Relaxed surfaces of TaC2Ti2Au2 (R-3m)

Miller indices refer to the conventional cell with roughly a = 3.1 Å, c = 34.6 Å. A slab's termination, or an adsorbate's site, needn't be the most stable one. Unless it was free, the lattice is the bulk crystal's, which may come from another functional.

A (0001) slab with H added as an adsorbate (Au6C6HTa3Ti6), relaxed in RPBE with the first 12 atoms held:
22
Lattice="0 5.4765 0 -4.7428 2.7382 0 0 0 24.0279" pbc="T T F"
Au 0 0 6.242
Au -1.581 2.738 6.242
Au -3.162 5.476 6.242
Ti -3.162 1.825 8.375
Ti 0 1.825 8.375
Ti -1.581 4.564 8.375
C -1.581 0.913 9.42
C -3.162 3.651 9.42
C 0 3.651 9.42
Ta 0 0 10.764
Ta -1.581 2.738 10.764
Ta -3.162 5.476 10.764
C -3.157 1.823 12.097
C 0 1.831 12.097
C -1.586 4.561 12.097
Ti -1.551 0.895 13.165
Ti -3.192 3.634 13.165
Ti 0 3.686 13.165
Au -1.581 2.738 15.25
Au -3.162 5.476 15.25
Au 0 0 15.42
H 0 0 17.079

A (0001) slab with H added as an adsorbate (Au6C6HTa3Ti6), relaxed in RPBE with the first 12 atoms held:
22
Lattice="0 5.4765 0 -4.7428 2.7382 0 0 0 24.0279" pbc="T T F"
Au 0 0 6.242
Au -1.581 2.738 6.242
Au -3.162 5.476 6.242
Ti -3.162 1.825 8.375
Ti 0 1.825 8.375
Ti -1.581 4.564 8.375
C -1.581 0.913 9.42
C -3.162 3.651 9.42
C 0 3.651 9.42
Ta 0 0 10.764
Ta -1.581 2.738 10.764
Ta -3.162 5.476 10.764
C -3.153 1.821 12.112
C -0.007 1.822 12.109
C -1.581 4.572 12.109
Ti -3.165 3.645 13.127
Ti -4.739 6.395 13.127
Ti -1.574 0.909 13.197
Au -4.676 2.7 15.29
Au -1.499 2.954 15.339
Au -3.308 5.297 15.339
H -2.099 1.212 15.35

A (0001) slab with H added as an adsorbate (Au6C6HTa3Ti6), relaxed in RPBE with the first 12 atoms held:
22
Lattice="0 5.4765 0 -4.7428 2.7382 0 0 0 24.0279" pbc="T T F"
Au 0 0 6.242
Au -1.581 2.738 6.242
Au -3.162 5.476 6.242
Ti -3.162 1.825 8.375
Ti 0 1.825 8.375
Ti -1.581 4.564 8.375
C -1.581 0.913 9.42
C -3.162 3.651 9.42
C 0 3.651 9.42
Ta 0 0 10.764
Ta -1.581 2.738 10.764
Ta -3.162 5.476 10.764
C -3.154 1.821 12.108
C -0.007 1.821 12.108
C -1.581 4.572 12.108
Ti -3.162 3.651 13.127
Ti 0 3.651 13.127
Ti -1.581 0.913 13.198
Au -4.632 2.674 15.315
Au -1.581 2.867 15.315
Au -3.273 5.412 15.315
H -1.581 0.913 15.463

A (0001) slab with OH added as an adsorbate (Au6C6HOTa3Ti6), relaxed in RPBE with the first 12 atoms held:
23
Lattice="0 5.4765 0 -4.7428 2.7382 0 0 0 24.0279" pbc="T T F"
Au 0 0 6.242
Au -1.581 2.738 6.242
Au -3.162 5.476 6.242
Ti -3.162 1.825 8.375
Ti 0 1.825 8.375
Ti -1.581 4.564 8.375
C -1.581 0.913 9.42
C -3.162 3.651 9.42
C 0 3.651 9.42
Ta 0 0 10.764
Ta -1.581 2.738 10.764
Ta -3.162 5.476 10.764
C -3.162 1.827 12.108
C 0 1.825 12.096
C -1.58 4.564 12.096
Ti -1.57 0.906 13.168
Ti -0.011 3.645 13.168
Ti -3.162 3.665 13.168
Au -0.035 0.02 15.256
Au -1.546 2.758 15.256
Au -3.162 5.437 15.259
O -3.162 1.833 16.84
H -3.162 1.835 17.814

A (0001) slab with OH added as an adsorbate (Au6C6HOTa3Ti6), relaxed in RPBE with the first 12 atoms held:
23
Lattice="0 5.4765 0 -4.7428 2.7382 0 0 0 24.0279" pbc="T T F"
Au 0 0 6.242
Au -1.581 2.738 6.242
Au -3.162 5.476 6.242
Ti -3.162 1.825 8.375
Ti 0 1.825 8.375
Ti -1.581 4.564 8.375
C -1.581 0.913 9.42
C -3.162 3.651 9.42
C 0 3.651 9.42
Ta 0 0 10.764
Ta -1.581 2.738 10.764
Ta -3.162 5.476 10.764
C -4.739 4.566 12.095
C -1.585 4.566 12.107
C -3.162 7.298 12.095
Ti -1.565 0.936 13.176
Ti -3.174 3.626 13.176
Ti -0.008 3.656 13.15
Au -3.161 5.476 15.209
Au -1.543 2.766 15.287
Au -0.004 5.43 15.287
O -0.712 4.065 17.066
H -1.394 4.461 17.636

A (0001) slab with OH added as an adsorbate (Au6C6HOTa3Ti6), relaxed in RPBE with the first 12 atoms held:
23
Lattice="0 5.4765 0 -4.7428 2.7382 0 0 0 24.0279" pbc="T T F"
Au 0 0 6.242
Au -1.581 2.738 6.242
Au -3.162 5.476 6.242
Ti -3.162 1.825 8.375
Ti 0 1.825 8.375
Ti -1.581 4.564 8.375
C -1.581 0.913 9.42
C -3.162 3.651 9.42
C 0 3.651 9.42
Ta 0 0 10.764
Ta -1.581 2.738 10.764
Ta -3.162 5.476 10.764
C -3.162 1.825 12.098
C -4.742 4.564 12.099
C -1.581 4.564 12.098
Ti -1.58 0.913 13.145
Ti -3.161 3.649 13.178
Ti -0.001 3.653 13.178
Au -1.582 2.714 15.26
Au -3.142 5.488 15.256
Au -0.021 5.488 15.26
O -1.544 0.934 16.945
H -1.494 0.963 17.917

A (0001) slab with OH added as an adsorbate (Au6C6HOTa3Ti6), relaxed in RPBE with the first 12 atoms held:
23
Lattice="0 5.4765 0 -4.7428 2.7382 0 0 0 24.0279" pbc="T T F"
Au 0 0 6.242
Au -1.581 2.738 6.242
Au -3.162 5.476 6.242
Ti -3.162 1.825 8.375
Ti 0 1.825 8.375
Ti -1.581 4.564 8.375
C -1.581 0.913 9.42
C -3.162 3.651 9.42
C 0 3.651 9.42
Ta 0 0 10.764
Ta -1.581 2.738 10.764
Ta -3.162 5.476 10.764
C -3.157 1.823 12.097
C 0 1.831 12.097
C -1.586 4.561 12.097
Ti -1.551 0.896 13.167
Ti -3.191 3.634 13.167
Ti 0 3.685 13.167
Au -1.581 2.738 15.236
Au -3.162 5.476 15.236
Au 0 0 15.273
O 0 0 17.356
H 0 0 18.322
